Relaxed crystal structures

PdBi2 (Cmce), relaxed in r2SCAN:
{"group": "Cmce", "cell": {"a": 5.609, "b": 7.351, "c": 7.502}, "sites": [["Pd", "4a", 0, 0, 0], ["Bi", "8f", 0, 0.1505, 0.3572]]}
